Relaxed structures from a DFT study of one Ni atom on free-standing monolayer h-BN with a Stone-Wales defect

They can include metastable forms and reference structures, such as a clean host or a free molecule. Learned potentials proposed many of the starting structures, and made any amorphous part.

A slab (B36N36Ni), relaxed in r2SCAN+rVV10:
73
Lattice="14.9964 0 0 -7.4982 12.9873 0 0 0 14" pbc="T T F"
N 6.816 10.343 5.482
B 6.843 8.924 5.579
N 5.59 8.232 5.659
N 8.115 8.255 5.693
B 4.35 8.981 5.73
B 5.599 11.102 5.749
B 7.997 11.115 5.718
B 5.61 6.806 5.813
B 8.125 6.817 5.841
N 3.099 8.287 5.834
B 9.338 9.028 5.817
N 4.345 10.424 5.775
N 4.36 6.11 5.928
N 6.873 6.096 5.882
B 3.112 6.849 5.915
N -4.407 8.314 5.94
B 1.858 9.03 5.936
N -5.697 10.492 5.88
N 9.377 6.108 5.974
N 1.862 6.154 6.023
B 0.61 6.882 6.029
B 10.609 6.862 5.984
N -1.91 8.335 6.039
N 0.601 8.324 5.988
B -3.17 9.056 6.038
N 1.866 10.474 6.014
B 3.133 11.178 5.996
B 4.375 4.684 6.121
B 6.883 4.663 6.063
B 9.393 4.665 6.118
N -3.135 6.149 6.069
N -0.641 6.173 6.104
B -1.896 6.887 6.061
B -0.654 9.047 6.052
N -0.657 10.488 6.136
B 0.613 11.192 6.137
N 5.759 12.496 6.139
N 8.14 3.946 6.151
N 10.649 3.948 6.244
N 5.627 3.957 6.169
B 1.88 4.73 6.227
B 11.878 4.705 6.205
N -3.196 10.505 6.159
B -4.473 11.227 6.212
B -1.921 11.204 6.223
N 0.643 12.629 6.24
N 3.208 12.614 6.19
B 9.428 0.343 6.255
B 12.018 0.316 6.315
B 6.872 0.358 6.301
N 6.886 1.798 6.303
N 9.42 1.786 6.298
B 5.627 2.52 6.312
B 8.153 2.505 6.252
B 10.685 2.495 6.348
N 3.126 3.996 6.29
B -0.627 4.744 6.295
B 7.243 12.502 6.349
N -1.908 12.642 6.333
N -1.868 4.012 6.358
N 0.635 4.048 6.413
B 4.325 0.374 6.458
N 4.364 1.819 6.462
N 11.959 1.774 6.514
B 3.13 2.576 6.53
N -4.468 12.658 6.553
B 13.145 2.604 6.731
B 1.854 0.471 6.944
N 1.893 1.916 6.861
B 0.643 2.692 6.888
N -0.618 2.169 7.327
N -6.947 12.929 7.415
Ni -0.387 0.914 8.518

A slab (B36N36Ni), relaxed in r2SCAN+rVV10:
73
Lattice="14.9964 0 0 -7.4982 12.9873 0 0 0 14" pbc="T T F"
N 4.347 6.134 5.745
B 4.356 4.693 5.814
N 6.851 6.125 5.815
N -0.657 6.156 5.847
N 1.847 6.154 5.764
B 5.596 6.843 5.803
B 0.593 6.874 5.812
B 3.097 6.865 5.764
N 3.09 8.306 5.837
N 3.107 3.985 5.888
N 5.604 3.966 5.869
N 8.108 3.962 5.931
B 1.857 4.715 5.877
B 6.857 4.681 5.856
B 9.361 4.678 5.935
N -3.152 6.143 5.893
N 9.353 6.125 5.885
B 8.1 6.841 5.889
B -1.908 6.875 5.885
B 10.597 6.855 5.914
N -1.918 8.323 5.948
N 0.586 8.317 5.856
N 5.584 8.279 5.914
B 1.84 9.031 5.899
N 6.856 1.807 6.047
B 5.607 2.528 6.016
B 8.114 2.521 6.026
N 0.616 4.014 6.032
N 10.611 3.959 6.026
B -0.648 4.714 5.969
B 11.85 4.699 5.978
N -4.404 8.3 6.006
N 8.093 8.281 6.026
B -0.663 9.037 5.951
B 4.337 9.012 5.981
N -0.67 10.477 6.049
N 1.839 10.468 6.018
B 6.847 0.367 6.108
N 9.363 1.802 6.13
N -1.899 3.995 6.059
B -3.166 9.042 6.073
B 6.821 8.965 6.133
B 0.589 11.191 6.053
N 0.597 12.631 6.096
B 9.353 0.359 6.158
N 4.358 1.819 6.175
B 10.626 2.513 6.179
B 3.12 2.57 6.159
B 9.346 8.991 6.155
N 4.332 10.434 6.222
B -1.917 11.197 6.179
B 3.09 11.177 6.175
N -1.908 12.638 6.202
B 4.353 0.38 6.348
N -3.182 10.487 6.26
N 3.095 12.619 6.272
N 11.871 1.799 6.406
B 0.625 2.625 6.441
B 13.116 2.58 6.386
B 11.844 0.33 6.541
N 1.899 1.906 6.522
N -5.655 10.397 6.533
B -4.418 11.202 6.545
N 6.798 10.337 6.578
B 5.544 11.121 6.617
N -0.62 2.017 6.72
N -4.383 12.67 6.709
N 5.477 12.51 6.947
B 8.054 10.851 6.978
B 2.058 0.615 7.131
Ni 14.22 0.566 7.805
B -6.848 12.127 7.975
N 1.144 0.308 8.255

A slab (B36N36Ni), relaxed in r2SCAN+rVV10:
73
Lattice="14.9964 0 0 -7.4982 12.9873 0 0 0 14" pbc="T T F"
N 4.343 6.14 5.744
N 5.604 3.979 5.824
B 4.351 4.7 5.806
B 6.854 4.696 5.831
N 1.837 6.142 5.847
N 6.85 6.141 5.82
B 3.086 6.858 5.776
B 5.593 6.853 5.778
N 3.079 8.3 5.777
N 5.584 8.293 5.825
B 1.829 9.025 5.832
B 4.328 9.014 5.837
B 6.847 0.372 5.95
N 6.855 1.814 5.912
B 5.608 2.539 5.924
B 8.107 2.532 5.915
N 3.104 3.99 5.901
N 8.104 3.976 5.89
B 0.585 6.863 5.903
B 8.098 6.856 5.935
N 0.578 8.307 5.878
N 4.319 10.448 5.945
N 1.826 10.467 5.859
B 0.58 11.192 5.912
B 3.077 11.186 5.925
N 0.591 12.634 5.918
B 9.341 0.366 5.954
N 9.354 1.809 5.97
N 10.602 3.971 6.032
B 1.848 4.703 5.957
B 9.355 4.692 5.955
N -3.155 6.142 6.039
N -0.661 6.144 5.991
N 9.347 6.14 5.968
B -1.91 6.868 6.02
B 10.592 6.864 6.036
N -1.921 8.317 6.03
B -0.669 9.032 5.963
B 6.821 8.987 6.043
N -0.675 10.474 5.973
N 3.083 12.626 5.998
N 4.367 1.826 6.08
B 10.61 2.524 6.06
B 3.125 2.569 6.124
N 0.608 3.989 6.135
B -0.651 4.698 6.094
B 11.852 4.691 6.071
N -4.415 8.315 6.121
N 8.089 8.3 6.06
B -3.167 9.043 6.132
B -1.919 11.2 6.09
N -1.902 12.64 6.05
B 4.371 0.387 6.214
B 11.831 0.356 6.184
N 11.852 1.802 6.197
N -1.895 3.973 6.153
B 9.332 9.022 6.215
N -3.181 10.492 6.228
B 5.546 11.152 6.217
B 13.116 2.517 6.297
B 0.628 2.562 6.411
N 6.787 10.394 6.356
N 5.512 12.569 6.362
N -0.625 1.875 6.54
N 1.917 1.89 6.483
N -5.68 10.465 6.519
B -4.409 11.227 6.482
N -4.346 12.677 6.58
B 7.991 10.971 6.838
Ni 14.516 0.145 7.093
B 2.127 0.596 7.082
B -6.762 12.1 8.102
N 1.344 0.247 8.256

A slab (B36N36Ni, net moment 2 μB), relaxed in r2SCAN+rVV10:
73
Lattice="14.9964 0 0 -7.4982 12.9873 0 0 0 14" pbc="T T F"
Ni 5.617 12.631 6.068
B 11.852 0.372 7.819
B 14.39 0.372 7.81
B 5.623 11.161 7.805
B 1.88 0.36 7.89
B 4.375 0.361 7.919
B 6.871 0.361 7.927
B 9.366 0.36 7.906
N -0.622 1.815 7.876
N 1.876 1.805 7.89
N 4.374 1.804 7.919
N 6.872 1.804 7.929
N 9.37 1.805 7.911
N 11.868 1.815 7.887
B 0.627 2.53 7.892
B 3.124 2.526 7.908
B 5.623 2.525 7.927
B 8.121 2.526 7.926
B 10.619 2.53 7.91
B 13.121 2.531 7.897
N -1.876 3.973 7.92
N 0.625 3.972 7.909
N 3.124 3.969 7.914
N 5.623 3.968 7.927
N 8.122 3.969 7.932
N 10.62 3.972 7.927
B -0.625 4.692 7.919
B 1.875 4.691 7.914
B 4.373 4.689 7.92
B 6.872 4.689 7.929
B 9.371 4.691 7.932
B 11.87 4.692 7.928
N -3.125 6.134 7.932
N -0.626 6.134 7.925
N 1.873 6.133 7.917
N 4.373 6.132 7.916
N 6.873 6.132 7.922
N 9.372 6.133 7.931
B -1.876 6.855 7.93
B 0.624 6.854 7.922
B 3.123 6.852 7.914
B 5.623 6.853 7.911
B 8.123 6.852 7.923
B 10.622 6.854 7.931
N -4.374 8.296 7.926
N -1.876 8.297 7.93
N 0.622 8.296 7.923
N 3.12 8.294 7.908
N 5.623 8.295 7.891
N 8.125 8.294 7.911
B -3.125 9.018 7.928
B -0.627 9.018 7.927
B 1.872 9.017 7.916
B 4.37 9.013 7.891
B 6.876 9.014 7.89
B 9.374 9.017 7.916
N -5.621 10.459 7.909
N -3.124 10.461 7.924
N -0.627 10.461 7.927
N 1.869 10.459 7.915
N 4.364 10.453 7.872
N 6.881 10.453 7.868
B -4.372 11.182 7.915
B -1.876 11.183 7.927
B 0.621 11.182 7.922
B 3.118 11.18 7.892
B 8.128 11.18 7.884
N -6.862 12.623 7.87
N -4.371 12.625 7.909
N -1.876 12.626 7.927
N 0.62 12.625 7.922
N 3.111 12.623 7.884
N 5.623 12.627 7.909

A slab (B36N36Ni, net moment 2 μB), relaxed in r2SCAN+rVV10:
73
Lattice="14.9964 0 0 -7.4982 12.9873 0 0 0 14" pbc="T T F"
N 6.768 10.246 5.467
B 5.531 11.007 5.596
B 6.812 8.851 5.687
N 4.28 10.349 5.712
B 7.919 11.063 5.696
N 5.558 8.176 5.832
N 5.666 12.437 5.767
N 8.094 8.21 5.864
B 4.308 8.919 5.858
N -5.762 10.473 5.943
B 3.076 11.13 5.913
B 7.118 12.54 5.896
B 11.962 0.264 6.03
B 9.306 8.998 5.965
N 3.152 12.574 6.008
B 5.602 6.779 6.126
B 8.124 6.78 6.065
N -4.433 8.289 6.146
N 3.067 8.255 6.111
N 1.813 10.441 6.056
B 9.39 0.313 6.171
N 6.871 6.072 6.171
N 9.383 6.074 6.19
B 10.611 6.829 6.225
B 1.82 9.002 6.16
B -3.21 9.051 6.237
N -0.71 10.479 6.247
B 0.563 11.173 6.174
B -4.547 11.253 6.216
N 0.599 12.612 6.219
N 11.983 1.702 6.302
N 9.422 1.751 6.271
B 10.706 2.445 6.308
N 8.155 3.919 6.341
B 9.414 4.627 6.291
N -1.948 8.323 6.334
N 0.568 8.312 6.336
B -0.693 9.036 6.305
N -3.26 10.515 6.253
B -1.978 11.207 6.299
B 6.835 0.347 6.358
N 0.316 0.597 6.445
N 6.885 1.783 6.438
B 8.16 2.478 6.356
N 10.677 3.901 6.353
B 6.896 4.645 6.362
B 11.917 4.646 6.437
N -3.131 6.108 6.373
N 4.363 6.116 6.396
B 3.106 6.848 6.385
B -1.91 6.872 6.431
N -1.962 12.648 6.392
B 0.595 6.883 6.539
N -4.564 12.718 6.472
B 4.275 0.391 6.556
B 5.645 2.515 6.597
N -1.818 3.932 6.612
N 5.646 3.957 6.569
N -0.654 6.167 6.603
N 1.865 6.182 6.647
B 1.774 0.647 6.713
B 13.211 2.439 6.674
B 4.402 4.708 6.654
N -0.371 1.827 6.832
N 4.382 1.826 6.755
B -0.619 4.73 6.78
B 1.906 4.78 6.938
B 3.205 2.618 7.034
N 3.172 4.052 6.971
N 0.65 4.108 7.098
N 1.973 1.956 7.246
B 0.725 2.696 7.249
Ni -0.97 1.906 8.533

A slab (B36N36Ni, net moment 2 μB), relaxed in r2SCAN+rVV10:
73
Lattice="14.9964 0 0 -7.4982 12.9873 0 0 0 14" pbc="T T F"
N 6.811 10.357 5.479
N 5.584 8.244 5.646
B 6.837 8.937 5.57
N 8.109 8.268 5.686
B 4.344 8.994 5.72
B 5.593 11.115 5.745
B 7.992 11.128 5.718
B 5.604 6.818 5.801
B 8.119 6.829 5.832
N 3.093 8.3 5.823
B 9.332 9.041 5.814
N 4.339 10.437 5.767
N 4.354 6.122 5.918
N 6.867 6.108 5.871
B 3.106 6.862 5.908
N -4.413 8.327 5.939
B 1.852 9.044 5.93
N -5.703 10.505 5.88
N 9.371 6.121 5.968
N 1.856 6.167 6.023
B 0.604 6.896 6.03
B 10.603 6.875 5.983
N -1.917 8.348 6.04
N 0.595 8.338 5.985
B -3.176 9.069 6.038
N 1.86 10.487 6.008
B 3.128 11.192 5.99
N 8.135 3.959 6.145
B 4.369 4.697 6.117
B 6.877 4.676 6.056
B 9.387 4.678 6.115
N -3.142 6.162 6.072
N -0.647 6.186 6.109
B -1.902 6.901 6.065
B -0.66 9.061 6.051
N -0.663 10.501 6.134
B 0.608 11.205 6.134
N 5.753 12.509 6.138
B 8.147 2.518 6.25
N 5.622 3.969 6.165
N 10.643 3.961 6.245
B 1.874 4.744 6.232
B 11.873 4.719 6.209
N -3.202 10.518 6.16
B -4.479 11.24 6.214
B -1.927 11.217 6.224
N 0.638 12.642 6.239
N 3.202 12.627 6.188
B 12.012 0.328 6.315
B 6.866 0.371 6.301
B 9.422 0.356 6.254
N 6.88 1.811 6.302
N 9.414 1.799 6.296
B 5.621 2.533 6.312
B 10.68 2.508 6.349
N 3.121 4.01 6.294
B -0.633 4.758 6.304
B 7.237 12.514 6.349
N -1.914 12.656 6.335
N -1.874 4.026 6.366
N 0.63 4.063 6.423
B 4.319 0.387 6.462
N 4.359 1.833 6.465
N 11.954 1.787 6.517
B 3.124 2.59 6.536
N -4.474 12.671 6.556
B 13.14 2.617 6.737
B 1.849 0.484 6.949
N 1.888 1.93 6.869
B 0.638 2.706 6.897
N -0.625 2.182 7.335
N -6.954 12.942 7.416
Ni -0.394 0.924 8.521

A slab (B36N36Ni, net moment 2 μB), relaxed in r2SCAN+rVV10:
73
Lattice="14.9964 0 0 -7.4982 12.9873 0 0 0 14" pbc="T T F"
N -0.653 6.137 6.048
B -1.903 6.857 6.05
B 0.597 6.858 6.046
N 0.597 8.3 6.045
B 4.352 0.363 6.119
B 6.847 0.364 6.089
B 9.343 0.364 6.086
B 11.838 0.363 6.115
N -0.657 1.819 6.137
N 1.85 1.819 6.139
N 4.348 1.808 6.116
N 6.846 1.807 6.091
N 9.344 1.807 6.088
N 11.842 1.808 6.111
B 0.597 2.534 6.116
B 3.099 2.533 6.113
B 5.596 2.528 6.095
B 8.095 2.528 6.084
B 10.593 2.529 6.09
B 13.091 2.533 6.108
N -1.904 3.975 6.076
N 0.597 3.976 6.076
N 3.098 3.975 6.083
N 5.596 3.971 6.081
N 8.095 3.971 6.077
N 10.594 3.971 6.075
B -0.654 4.695 6.065
B 1.847 4.695 6.069
B 4.347 4.694 6.074
B 6.845 4.692 6.075
B 9.344 4.692 6.072
B 11.843 4.694 6.067
N -3.152 6.136 6.055
N 1.846 6.137 6.052
N 4.345 6.136 6.062
N 6.845 6.135 6.072
N 9.345 6.135 6.069
B 3.096 6.857 6.054
B 5.595 6.855 6.069
B 8.095 6.856 6.078
B 10.595 6.855 6.064
N -4.4 8.297 6.074
N -1.902 8.299 6.052
N 3.095 8.299 6.055
N 5.593 8.297 6.077
N 8.095 8.298 6.098
B -3.151 9.02 6.069
B -0.653 9.021 6.052
B 1.846 9.021 6.053
B 4.344 9.02 6.071
B 6.842 9.016 6.103
B 9.348 9.016 6.102
N -5.644 10.456 6.134
N -3.149 10.462 6.085
N -0.652 10.464 6.065
N 1.845 10.464 6.064
N 4.342 10.462 6.084
N 6.837 10.456 6.133
B -4.397 11.183 6.119
B -1.9 11.185 6.081
B 0.597 11.186 6.069
B 3.094 11.186 6.08
B 5.59 11.183 6.118
N -6.902 12.629 6.115
N -4.39 12.626 6.143
N -1.899 12.628 6.096
N 0.597 12.629 6.081
N 3.092 12.628 6.093
N 5.583 12.626 6.141
B 1.866 0.375 6.21
B 14.324 0.375 6.21
B 8.095 11.163 6.202
Ni -6.904 12.632 7.955

A slab (B36N36Ni, net moment 2 μB), relaxed in r2SCAN+rVV10:
73
Lattice="14.9964 0 0 -7.4982 12.9873 0 0 0 14" pbc="T T F"
Ni 6.27 12.923 5.377
N 6.798 10.261 7.029
B 5.558 11.005 7.081
B 7.964 11.093 7.15
N 5.667 12.463 7.112
B 7.207 12.608 7.162
B 6.846 8.877 7.308
N 4.312 10.366 7.293
B 11.968 0.296 7.448
N -5.725 10.49 7.43
N 5.595 8.207 7.5
N 8.127 8.231 7.46
B 4.345 8.944 7.508
B 9.341 9.019 7.507
B 3.105 11.149 7.458
N 3.172 12.598 7.491
N 1.846 10.464 7.634
B 9.413 0.338 7.674
N 12.031 1.727 7.735
B 8.158 6.804 7.668
N -4.396 8.306 7.686
B 0.593 11.195 7.722
B -4.514 11.27 7.709
N 0.625 12.635 7.736
N 9.458 1.775 7.778
B 10.745 2.467 7.795
B 9.448 4.647 7.839
N 6.908 6.099 7.805
N 9.418 6.094 7.755
B 5.641 6.811 7.79
B 10.647 6.846 7.774
N 3.105 8.287 7.78
B 1.855 9.027 7.786
B -3.175 9.069 7.773
N -3.225 10.531 7.77
N -0.678 10.5 7.799
B -1.948 11.227 7.823
B 6.86 0.369 7.875
N 0.309 0.605 7.937
B 8.193 2.499 7.89
N 8.19 3.94 7.903
N 10.714 3.918 7.861
N -3.092 6.12 7.912
N -1.913 8.342 7.891
B -0.661 9.058 7.88
N -1.936 12.669 7.9
N 6.917 1.805 7.969
B 13.3 2.446 7.983
B 6.931 4.668 7.961
B 11.955 4.655 7.951
B -1.876 6.891 7.989
N 0.601 8.337 7.951
N -4.542 12.731 7.957
B 4.293 0.409 8.053
B 5.675 2.534 8.142
N -1.776 3.927 8.099
N 4.402 6.15 8.063
B 3.144 6.88 8.052
B 1.769 0.651 8.168
N -0.342 1.882 8.187
N 5.68 3.978 8.158
N -0.624 6.187 8.177
B 0.627 6.908 8.153
N 4.41 1.843 8.265
B -0.589 4.745 8.301
B 4.439 4.733 8.265
N 1.898 6.213 8.286
B 3.228 2.635 8.514
B 0.754 2.713 8.541
N 3.201 4.07 8.525
B 1.938 4.8 8.508
N 1.985 1.982 8.623
N 0.677 4.12 8.592

A slab (B36N36Ni, net moment 2 μB), relaxed in r2SCAN+rVV10:
73
Lattice="14.9964 0 0 -7.4982 12.9873 0 0 0 14" pbc="T T F"
B 1.887 0.337 6.105
B 4.383 0.339 6.072
B 6.88 0.34 6.065
B 9.377 0.339 6.076
B 11.874 0.337 6.11
N -0.618 1.783 6.105
N 1.893 1.78 6.125
N 4.385 1.782 6.082
N 6.88 1.782 6.074
N 9.376 1.782 6.089
N 11.867 1.78 6.132
B 3.137 2.504 6.103
B 5.632 2.505 6.079
B 8.128 2.505 6.083
B 10.623 2.504 6.111
N 3.133 3.948 6.102
N 5.631 3.948 6.083
N 8.129 3.948 6.088
N 10.628 3.949 6.112
N -1.871 3.959 6.131
N 0.635 3.959 6.127
B -0.618 4.675 6.111
B 1.884 4.674 6.102
B 4.382 4.669 6.087
B 6.88 4.669 6.083
B 9.379 4.669 6.094
B 11.876 4.674 6.11
N -3.119 6.116 6.087
N -0.618 6.116 6.08
N 1.883 6.116 6.078
N 4.382 6.112 6.078
N 6.88 6.112 6.081
N 9.379 6.112 6.085
B -1.868 6.836 6.075
B 0.633 6.836 6.07
B 3.132 6.835 6.071
B 5.631 6.833 6.077
B 8.13 6.833 6.08
B 10.628 6.835 6.079
N -4.367 8.277 6.069
N -1.868 8.278 6.061
N 0.632 8.278 6.057
N 3.131 8.277 6.063
N 5.631 8.276 6.075
N 8.13 8.276 6.078
B -3.117 8.998 6.062
B -0.618 8.999 6.055
B 1.881 8.998 6.057
B 4.38 8.996 6.07
B 6.88 8.997 6.082
B 9.38 8.996 6.073
N -5.614 10.438 6.076
N -3.116 10.44 6.059
N -0.618 10.441 6.051
N 1.88 10.44 6.056
N 4.378 10.438 6.076
N 6.88 10.439 6.097
B -4.365 11.161 6.069
B -1.867 11.162 6.056
B 0.631 11.162 6.055
B 3.129 11.161 6.069
B 5.628 11.157 6.099
B 8.133 11.157 6.098
N -6.858 12.597 6.121
N -4.363 12.603 6.075
N -1.866 12.605 6.061
N 0.631 12.605 6.062
N 3.127 12.603 6.079
N 5.622 12.597 6.125
B 14.379 0.317 6.192
B 0.651 2.515 6.195
B 13.109 2.516 6.197
Ni -0.611 1.782 7.949

A slab (B36N36Ni, net moment 2 μB), relaxed in r2SCAN+rVV10:
73
Lattice="14.9964 0 0 -7.4982 12.9873 0 0 0 14" pbc="T T F"
Ni -6.905 12.633 6.055
B 1.866 0.375 7.817
B 14.324 0.375 7.81
B 8.095 11.164 7.812
B 4.352 0.363 7.901
B 6.847 0.364 7.92
B 9.343 0.364 7.916
B 11.838 0.363 7.894
N -0.657 1.818 7.881
N 1.85 1.818 7.886
N 4.348 1.807 7.903
N 6.846 1.807 7.916
N 9.344 1.807 7.913
N 11.842 1.807 7.895
B 0.597 2.534 7.901
B 3.099 2.534 7.906
B 5.596 2.529 7.915
B 8.095 2.528 7.916
B 10.593 2.529 7.909
B 13.091 2.534 7.9
N -1.905 3.975 7.922
N 0.596 3.975 7.931
N 3.098 3.975 7.928
N 5.596 3.972 7.922
N 8.095 3.971 7.917
N 10.594 3.971 7.916
B -0.654 4.695 7.933
B 1.847 4.695 7.936
B 4.347 4.694 7.93
B 6.845 4.692 7.921
B 9.344 4.692 7.918
B 11.843 4.694 7.924
N -3.152 6.136 7.931
N -0.653 6.137 7.942
N 1.846 6.137 7.945
N 4.345 6.136 7.935
N 6.845 6.135 7.92
N 9.345 6.135 7.918
B -1.903 6.857 7.938
B 0.596 6.858 7.945
B 3.096 6.857 7.941
B 5.595 6.855 7.926
B 8.095 6.856 7.913
B 10.595 6.856 7.923
N -4.4 8.297 7.918
N -1.902 8.299 7.937
N 0.596 8.3 7.945
N 3.095 8.299 7.939
N 5.593 8.297 7.919
N 8.095 8.298 7.898
B -3.151 9.02 7.927
B -0.653 9.021 7.94
B 1.846 9.021 7.94
B 4.344 9.02 7.927
B 6.842 9.016 7.898
B 9.348 9.017 7.898
N -5.644 10.456 7.878
N -3.149 10.462 7.922
N -0.652 10.464 7.934
N 1.845 10.464 7.932
N 4.342 10.462 7.919
N 6.837 10.456 7.877
B -4.397 11.183 7.895
B -1.9 11.185 7.925
B 0.596 11.186 7.93
B 3.093 11.186 7.922
B 5.59 11.183 7.891
N -6.901 12.629 7.901
N -4.391 12.626 7.881
N -1.899 12.628 7.917
N 0.597 12.629 7.922
N 3.092 12.628 7.911
N 5.584 12.626 7.874
